Relaxed structures from a DFT study of these cases:
- MoO2Cl2 adsorbed on bare Ru(10-10)
- the reaction MoO2Cl2 → MoO2Cl* + Cl* on bare Ru(10-10)
- the reaction MoO2Cl2 → MoOCl2* + O* on bare Ru(10-10)

They can include metastable forms and reference structures, such as a clean host or a free molecule. Learned potentials proposed many of the starting structures, and made any amorphous part.

A slab (Cl2MoO2Ru64, net moment 0.3 μB), relaxed in r2SCAN+rVV10 with the first 32 atoms held:
69
Lattice="10.788 0 0 -5.394 8.5036 0 0 0 25" pbc="T T F"
Ru 0 1.063 6
Ru 2.697 1.063 6
Ru 5.394 1.063 6
Ru 8.091 1.063 6
Ru -2.697 5.315 6
Ru 0 5.315 6
Ru 2.697 5.315 6
Ru 5.394 5.315 6
Ru -1.348 3.189 6.779
Ru 1.348 3.189 6.779
Ru 4.045 3.189 6.779
Ru 6.743 3.189 6.779
Ru -4.045 7.441 6.779
Ru -1.348 7.441 6.779
Ru 1.348 7.441 6.779
Ru 4.045 7.441 6.779
Ru 1.348 1.063 8.336
Ru 4.045 1.063 8.336
Ru 6.743 1.063 8.336
Ru 9.44 1.063 8.336
Ru -1.348 5.315 8.336
Ru 1.348 5.315 8.336
Ru 4.045 5.315 8.336
Ru 6.743 5.315 8.336
Ru 0 3.189 9.114
Ru 2.697 3.189 9.114
Ru 5.394 3.189 9.114
Ru 8.091 3.189 9.114
Ru -2.697 7.441 9.114
Ru 0 7.441 9.114
Ru 2.697 7.441 9.114
Ru 5.394 7.441 9.114
Ru 0 1.066 10.703
Ru 2.701 1.063 10.709
Ru 5.395 1.061 10.703
Ru 8.094 1.063 10.709
Ru -2.691 5.315 10.705
Ru -0.012 5.315 10.675
Ru 2.699 5.315 10.698
Ru 5.415 5.315 10.658
Ru -1.343 3.195 11.472
Ru 1.344 3.191 11.499
Ru 4.058 3.184 11.477
Ru 6.743 3.189 11.461
Ru -4.045 7.44 11.461
Ru -1.343 7.435 11.473
Ru 1.344 7.439 11.498
Ru 4.058 7.447 11.477
Ru 4.028 5.315 12.916
Ru 1.33 1.023 13.003
Ru 4.057 1.042 12.999
Ru 6.725 1.102 13.003
Ru 9.451 1.086 12.999
Ru -1.33 5.315 12.998
Ru 1.356 5.315 13.018
Ru 6.744 5.315 12.989
Ru -0.011 3.186 13.744
Ru 2.686 3.177 13.734
Ru 8.082 3.191 13.695
Ru -2.706 7.439 13.695
Ru -0.011 7.445 13.745
Ru 2.687 7.452 13.738
Ru 5.404 3.24 13.821
Ru 5.406 7.393 13.819
O 4.27 3.878 15.322
Mo 3.009 5.314 15.251
O 4.258 6.765 15.316
Cl 1.262 3.514 15.857
Cl 1.254 7.109 15.859

A slab (Cl2MoO2Ru64), relaxed in r2SCAN+rVV10 with the first 32 atoms held:
69
Lattice="10.788 0 0 -5.394 8.5036 0 0 0 25" pbc="T T F"
Ru 0 1.063 6
Ru 2.697 1.063 6
Ru 5.394 1.063 6
Ru 8.091 1.063 6
Ru -2.697 5.315 6
Ru 0 5.315 6
Ru 2.697 5.315 6
Ru 5.394 5.315 6
Ru -1.348 3.189 6.779
Ru 1.348 3.189 6.779
Ru 4.045 3.189 6.779
Ru 6.743 3.189 6.779
Ru -4.045 7.441 6.779
Ru -1.348 7.441 6.779
Ru 1.348 7.441 6.779
Ru 4.045 7.441 6.779
Ru 1.348 1.063 8.336
Ru 4.045 1.063 8.336
Ru 6.743 1.063 8.336
Ru 9.44 1.063 8.336
Ru -1.348 5.315 8.336
Ru 1.348 5.315 8.336
Ru 4.045 5.315 8.336
Ru 6.743 5.315 8.336
Ru 0 3.189 9.114
Ru 2.697 3.189 9.114
Ru 5.394 3.189 9.114
Ru 8.091 3.189 9.114
Ru -2.697 7.441 9.114
Ru 0 7.441 9.114
Ru 2.697 7.441 9.114
Ru 5.394 7.441 9.114
Ru -0.001 1.064 10.703
Ru 2.698 1.063 10.702
Ru 5.397 1.07 10.704
Ru 8.087 1.07 10.704
Ru -2.687 5.315 10.675
Ru -0.005 5.314 10.711
Ru 2.702 5.315 10.711
Ru 5.385 5.315 10.675
Ru -1.356 3.179 11.485
Ru 1.349 3.167 11.505
Ru 4.052 3.179 11.485
Ru 6.743 3.202 11.464
Ru -4.046 7.441 11.472
Ru -1.346 7.441 11.47
Ru 1.348 7.443 11.481
Ru 4.043 7.441 11.47
Ru 6.743 5.33 12.919
Ru 1.348 1.013 13.009
Ru 4.037 1.032 13.009
Ru 9.447 1.034 13.009
Ru 6.742 1.102 13.009
Ru -1.317 5.314 12.983
Ru 1.348 5.304 13.01
Ru 4.013 5.314 12.982
Ru 0.003 3.186 13.692
Ru 2.693 3.185 13.693
Ru 0.031 7.448 13.685
Ru 2.666 7.45 13.686
Ru 5.375 3.22 13.763
Ru 8.11 3.22 13.763
Ru -2.656 7.465 13.793
Ru 5.352 7.465 13.792
Mo 6.739 5.221 15.375
O -2.667 6.424 15.48
O 5.361 6.426 15.481
Cl 5.1 3.429 16.102
Cl 8.375 3.425 16.103

A slab (Cl2MoO2Ru64, net moment 0.1 μB), relaxed in r2SCAN+rVV10 with the first 32 atoms held:
69
Lattice="10.788 0 0 -5.394 8.5036 0 0 0 25" pbc="T T F"
Ru 0 1.063 6
Ru 2.697 1.063 6
Ru 5.394 1.063 6
Ru 8.091 1.063 6
Ru -2.697 5.315 6
Ru 0 5.315 6
Ru 2.697 5.315 6
Ru 5.394 5.315 6
Ru -1.348 3.189 6.779
Ru 1.348 3.189 6.779
Ru 4.045 3.189 6.779
Ru 6.743 3.189 6.779
Ru -4.045 7.441 6.779
Ru -1.348 7.441 6.779
Ru 1.348 7.441 6.779
Ru 4.045 7.441 6.779
Ru 1.348 1.063 8.336
Ru 4.045 1.063 8.336
Ru 6.743 1.063 8.336
Ru 9.44 1.063 8.336
Ru -1.348 5.315 8.336
Ru 1.348 5.315 8.336
Ru 4.045 5.315 8.336
Ru 6.743 5.315 8.336
Ru 0 3.189 9.114
Ru 2.697 3.189 9.114
Ru 5.394 3.189 9.114
Ru 8.091 3.189 9.114
Ru -2.697 7.441 9.114
Ru 0 7.441 9.114
Ru 2.697 7.441 9.114
Ru 5.394 7.441 9.114
Ru 0.006 1.065 10.704
Ru 2.698 1.061 10.712
Ru 5.392 1.065 10.701
Ru 8.093 1.062 10.705
Ru -2.697 5.32 10.711
Ru -0.022 5.309 10.661
Ru 2.696 5.322 10.697
Ru 5.413 5.312 10.663
Ru -1.346 3.195 11.481
Ru 1.347 3.187 11.496
Ru 4.048 3.189 11.503
Ru 6.746 3.198 11.475
Ru -4.055 7.442 11.467
Ru -1.347 7.439 11.456
Ru 1.328 7.439 11.457
Ru 4.065 7.442 11.461
Ru 1.343 1.032 13.014
Ru 4.062 1.007 13.002
Ru 6.726 1.078 12.99
Ru 9.467 1.086 12.998
Ru -1.339 5.332 12.998
Ru 1.359 5.309 12.957
Ru 4.023 5.322 12.968
Ru 6.724 5.33 13.003
Ru 2.717 3.213 13.73
Ru 5.415 3.183 13.73
Ru 8.088 3.193 13.692
Ru -2.705 7.432 13.706
Ru 2.69 7.501 13.749
Ru 0.002 3.179 13.774
Ru 0.004 7.397 13.815
Ru 5.379 7.387 13.832
Mo 2.616 5.461 15.205
O 4.057 6.831 15.28
O 1.313 6.95 15.282
Cl 4.101 3.499 15.826
Cl 0.708 3.977 15.966

A slab (Cl2MoO2Ru64, net moment 0.4 μB), relaxed in r2SCAN+rVV10 with the first 32 atoms held:
69
Lattice="10.788 0 0 -5.394 8.5036 0 0 0 25" pbc="T T F"
Ru 0 1.063 6
Ru 2.697 1.063 6
Ru 5.394 1.063 6
Ru 8.091 1.063 6
Ru -2.697 5.315 6
Ru 0 5.315 6
Ru 2.697 5.315 6
Ru 5.394 5.315 6
Ru -1.348 3.189 6.779
Ru 1.348 3.189 6.779
Ru 4.045 3.189 6.779
Ru 6.743 3.189 6.779
Ru -4.045 7.441 6.779
Ru -1.348 7.441 6.779
Ru 1.348 7.441 6.779
Ru 4.045 7.441 6.779
Ru 1.348 1.063 8.336
Ru 4.045 1.063 8.336
Ru 6.743 1.063 8.336
Ru 9.44 1.063 8.336
Ru -1.348 5.315 8.336
Ru 1.348 5.315 8.336
Ru 4.045 5.315 8.336
Ru 6.743 5.315 8.336
Ru 0 3.189 9.114
Ru 2.697 3.189 9.114
Ru 5.394 3.189 9.114
Ru 8.091 3.189 9.114
Ru -2.697 7.441 9.114
Ru 0 7.441 9.114
Ru 2.697 7.441 9.114
Ru 5.394 7.441 9.114
Ru 0.009 1.064 10.713
Ru 2.696 1.064 10.687
Ru 5.402 1.064 10.681
Ru 8.087 1.064 10.709
Ru -2.692 5.326 10.702
Ru 0.001 5.321 10.705
Ru 2.697 5.314 10.702
Ru 5.398 5.314 10.7
Ru -1.348 3.195 11.486
Ru 1.352 3.19 11.474
Ru 4.045 3.188 11.473
Ru 6.746 3.189 11.472
Ru -4.038 7.434 11.484
Ru 1.344 7.431 11.479
Ru 4.043 7.426 11.494
Ru -1.343 7.459 11.457
Ru 4.048 1.077 12.946
Ru 1.318 1.062 12.985
Ru 6.768 1.054 12.981
Ru 9.436 1.058 13.01
Ru 1.36 5.284 13.007
Ru 4.043 5.269 13.002
Ru 6.739 5.293 13.005
Ru -1.352 5.362 13.006
Ru -0.028 3.199 13.688
Ru 8.114 3.196 13.686
Ru 2.705 7.433 13.687
Ru 5.379 7.438 13.689
Ru 2.682 3.206 13.795
Ru 5.437 3.22 13.764
Ru -2.732 7.432 13.786
Ru 0.028 7.47 13.775
Mo 3.805 0.67 15.425
O 2.756 2.164 15.468
O -2.772 7.837 15.744
Cl 5.682 2.399 15.981
Cl 0.242 7.599 16.119

A slab (Cl2MoO2Ru64, net moment 0.1 μB), relaxed in r2SCAN+rVV10 with the first 32 atoms held:
69
Lattice="10.788 0 0 -5.394 8.5036 0 0 0 25" pbc="T T F"
Ru 0 1.063 6
Ru 2.697 1.063 6
Ru 5.394 1.063 6
Ru 8.091 1.063 6
Ru -2.697 5.315 6
Ru 0 5.315 6
Ru 2.697 5.315 6
Ru 5.394 5.315 6
Ru -1.348 3.189 6.779
Ru 1.348 3.189 6.779
Ru 4.045 3.189 6.779
Ru 6.743 3.189 6.779
Ru -4.045 7.441 6.779
Ru -1.348 7.441 6.779
Ru 1.348 7.441 6.779
Ru 4.045 7.441 6.779
Ru 1.348 1.063 8.336
Ru 4.045 1.063 8.336
Ru 6.743 1.063 8.336
Ru 9.44 1.063 8.336
Ru -1.348 5.315 8.336
Ru 1.348 5.315 8.336
Ru 4.045 5.315 8.336
Ru 6.743 5.315 8.336
Ru 0 3.189 9.114
Ru 2.697 3.189 9.114
Ru 5.394 3.189 9.114
Ru 8.091 3.189 9.114
Ru -2.697 7.441 9.114
Ru 0 7.441 9.114
Ru 2.697 7.441 9.114
Ru 5.394 7.441 9.114
Ru 0 1.058 10.711
Ru 2.679 1.066 10.663
Ru 5.395 1.056 10.697
Ru 8.113 1.068 10.661
Ru -2.703 5.313 10.703
Ru -0.003 5.316 10.705
Ru 2.699 5.313 10.701
Ru 5.392 5.317 10.712
Ru -1.351 3.183 11.481
Ru 1.345 3.18 11.475
Ru 4.043 3.189 11.503
Ru 6.744 3.192 11.496
Ru -4.036 7.439 11.466
Ru -1.368 7.44 11.46
Ru 1.369 7.443 11.457
Ru 4.044 7.443 11.456
Ru 1.367 1.047 13.003
Ru 9.431 1.046 12.998
Ru 4.069 1.055 12.968
Ru 6.732 1.069 12.956
Ru -1.375 5.294 12.998
Ru 1.365 5.3 12.99
Ru 6.748 5.348 13.014
Ru 4.03 5.372 13.002
Ru 0.003 3.185 13.692
Ru 2.677 3.195 13.73
Ru 5.375 3.164 13.729
Ru 0.007 7.38 13.749
Ru 5.402 7.45 13.706
Ru 8.09 3.198 13.773
Ru -2.682 7.496 13.834
Ru 2.693 7.484 13.815
Mo 5.472 0.917 15.204
O 1.382 7.932 15.282
O -1.363 8.051 15.281
Cl 3.986 2.876 15.827
Cl 7.377 2.405 15.966

A slab (Cl2MoO2Ru64, net moment 0.1 μB), relaxed in r2SCAN+rVV10 with the first 32 atoms held:
69
Lattice="10.788 0 0 -5.394 8.5036 0 0 0 25" pbc="T T F"
Ru 0 1.063 6
Ru 2.697 1.063 6
Ru 5.394 1.063 6
Ru 8.091 1.063 6
Ru -2.697 5.315 6
Ru 0 5.315 6
Ru 2.697 5.315 6
Ru 5.394 5.315 6
Ru -1.348 3.189 6.779
Ru 1.348 3.189 6.779
Ru 4.045 3.189 6.779
Ru 6.743 3.189 6.779
Ru -4.045 7.441 6.779
Ru -1.348 7.441 6.779
Ru 1.348 7.441 6.779
Ru 4.045 7.441 6.779
Ru 1.348 1.063 8.336
Ru 4.045 1.063 8.336
Ru 6.743 1.063 8.336
Ru 9.44 1.063 8.336
Ru -1.348 5.315 8.336
Ru 1.348 5.315 8.336
Ru 4.045 5.315 8.336
Ru 6.743 5.315 8.336
Ru 0 3.189 9.114
Ru 2.697 3.189 9.114
Ru 5.394 3.189 9.114
Ru 8.091 3.189 9.114
Ru -2.697 7.441 9.114
Ru 0 7.441 9.114
Ru 2.697 7.441 9.114
Ru 5.394 7.441 9.114
Ru 0 1.063 10.7
Ru 2.698 1.059 10.708
Ru 5.394 1.063 10.701
Ru 8.09 1.068 10.708
Ru -2.697 5.315 10.716
Ru -0.021 5.322 10.661
Ru 2.697 5.315 10.693
Ru 5.415 5.308 10.661
Ru -1.345 3.191 11.478
Ru 1.329 3.196 11.452
Ru 4.049 3.179 11.486
Ru 6.738 3.197 11.468
Ru -4.048 7.44 11.478
Ru -1.344 7.433 11.467
Ru 4.065 7.434 11.452
Ru 1.345 7.451 11.487
Ru 4.081 1.005 13.004
Ru 1.36 1.068 13.001
Ru 6.708 1.121 13.004
Ru 9.428 1.058 13.001
Ru -1.332 5.325 13.004
Ru 1.365 5.294 12.959
Ru 4.029 5.335 12.959
Ru 6.726 5.307 13.005
Ru 2.712 3.168 13.734
Ru 8.076 3.2 13.702
Ru -2.681 7.431 13.702
Ru 2.683 7.462 13.734
Ru -0.001 3.178 13.756
Ru 5.371 3.228 13.828
Ru 0.023 7.4 13.83
Ru 5.396 7.45 13.757
Mo 2.698 5.315 15.195
O 3.962 3.704 15.266
O 1.432 6.925 15.267
Cl 0.768 3.946 15.929
Cl 4.626 6.684 15.929

A slab (Cl2MoO2Ru64, net moment 0.4 μB), relaxed in r2SCAN+rVV10 with the first 32 atoms held:
69
Lattice="10.788 0 0 -5.394 8.5036 0 0 0 25" pbc="T T F"
Ru 0 1.063 6
Ru 2.697 1.063 6
Ru 5.394 1.063 6
Ru 8.091 1.063 6
Ru -2.697 5.315 6
Ru 0 5.315 6
Ru 2.697 5.315 6
Ru 5.394 5.315 6
Ru -1.348 3.189 6.779
Ru 1.348 3.189 6.779
Ru 4.045 3.189 6.779
Ru 6.743 3.189 6.779
Ru -4.045 7.441 6.779
Ru -1.348 7.441 6.779
Ru 1.348 7.441 6.779
Ru 4.045 7.441 6.779
Ru 1.348 1.063 8.336
Ru 4.045 1.063 8.336
Ru 6.743 1.063 8.336
Ru 9.44 1.063 8.336
Ru -1.348 5.315 8.336
Ru 1.348 5.315 8.336
Ru 4.045 5.315 8.336
Ru 6.743 5.315 8.336
Ru 0 3.189 9.114
Ru 2.697 3.189 9.114
Ru 5.394 3.189 9.114
Ru 8.091 3.189 9.114
Ru -2.697 7.441 9.114
Ru 0 7.441 9.114
Ru 2.697 7.441 9.114
Ru 5.394 7.441 9.114
Ru -0.002 1.058 10.719
Ru 2.69 1.061 10.698
Ru 5.396 1.063 10.713
Ru 8.095 1.058 10.695
Ru -2.693 5.314 10.688
Ru -0.005 5.315 10.703
Ru 2.674 5.319 10.659
Ru 5.4 5.313 10.691
Ru 6.747 3.179 11.428
Ru -1.347 3.187 11.477
Ru 1.349 3.202 11.462
Ru 4.036 3.207 11.475
Ru -4.039 7.421 11.487
Ru -1.354 7.449 11.477
Ru 1.34 7.446 11.479
Ru 4.047 7.431 11.481
Ru 1.358 1.092 12.992
Ru 4.038 1.094 13.018
Ru 6.73 1.068 12.993
Ru 9.473 1.073 12.992
Ru -1.331 5.32 12.999
Ru 1.364 5.327 13
Ru 4.021 5.333 13.001
Ru 6.791 5.263 12.969
Ru 0.01 3.219 13.685
Ru 2.689 3.191 13.721
Ru -2.699 7.435 13.719
Ru -0.02 7.429 13.691
Ru 5.412 7.398 13.739
Ru 5.287 3.183 13.756
Ru 8.179 3.226 13.791
Ru 2.673 7.408 13.757
O 6.623 4.166 14.984
Cl 8.062 0.966 15.142
Mo 5.053 5.323 15.334
Cl -4.148 7.237 15.84
O 3.902 5.305 16.564

A slab (Cl2MoO2Ru64, net moment 0.4 μB), relaxed in r2SCAN+rVV10 with the first 32 atoms held:
69
Lattice="10.788 0 0 -5.394 8.5036 0 0 0 25" pbc="T T F"
Ru 0 1.063 6
Ru 2.697 1.063 6
Ru 5.394 1.063 6
Ru 8.091 1.063 6
Ru -2.697 5.315 6
Ru 0 5.315 6
Ru 2.697 5.315 6
Ru 5.394 5.315 6
Ru -1.348 3.189 6.779
Ru 1.348 3.189 6.779
Ru 4.045 3.189 6.779
Ru 6.743 3.189 6.779
Ru -4.045 7.441 6.779
Ru -1.348 7.441 6.779
Ru 1.348 7.441 6.779
Ru 4.045 7.441 6.779
Ru 1.348 1.063 8.336
Ru 4.045 1.063 8.336
Ru 6.743 1.063 8.336
Ru 9.44 1.063 8.336
Ru -1.348 5.315 8.336
Ru 1.348 5.315 8.336
Ru 4.045 5.315 8.336
Ru 6.743 5.315 8.336
Ru 0 3.189 9.114
Ru 2.697 3.189 9.114
Ru 5.394 3.189 9.114
Ru 8.091 3.189 9.114
Ru -2.697 7.441 9.114
Ru 0 7.441 9.114
Ru 2.697 7.441 9.114
Ru 5.394 7.441 9.114
Ru -0.001 1.057 10.693
Ru 2.702 1.071 10.705
Ru 5.394 1.058 10.715
Ru 8.085 1.067 10.698
Ru -2.715 5.306 10.657
Ru 0.006 5.315 10.69
Ru 2.722 5.318 10.675
Ru 5.394 5.319 10.728
Ru -1.352 3.193 11.462
Ru 1.367 3.199 11.47
Ru 4.046 3.207 11.494
Ru 6.739 3.189 11.46
Ru -4.035 7.444 11.467
Ru -1.359 7.445 11.473
Ru 1.361 7.438 11.485
Ru 4.033 7.445 11.455
Ru 1.343 1.065 13.002
Ru 4.048 1.081 13.012
Ru 6.749 1.099 13.001
Ru 9.414 1.056 12.98
Ru -1.342 5.341 12.964
Ru 1.327 5.305 12.995
Ru 4.034 5.323 13.021
Ru 6.797 5.289 12.997
Ru -0.014 3.133 13.692
Ru 5.433 3.191 13.714
Ru -2.727 7.449 13.706
Ru 5.42 7.452 13.726
Ru 2.693 3.181 13.775
Ru 8.11 3.208 13.827
Ru -0.02 7.406 13.755
Ru 2.68 7.471 13.787
O 4.101 6.381 14.742
Mo -0.13 5.24 15.182
O -1.372 3.771 15.298
Cl 1.875 3.949 15.925
Cl 1.052 7.323 15.919
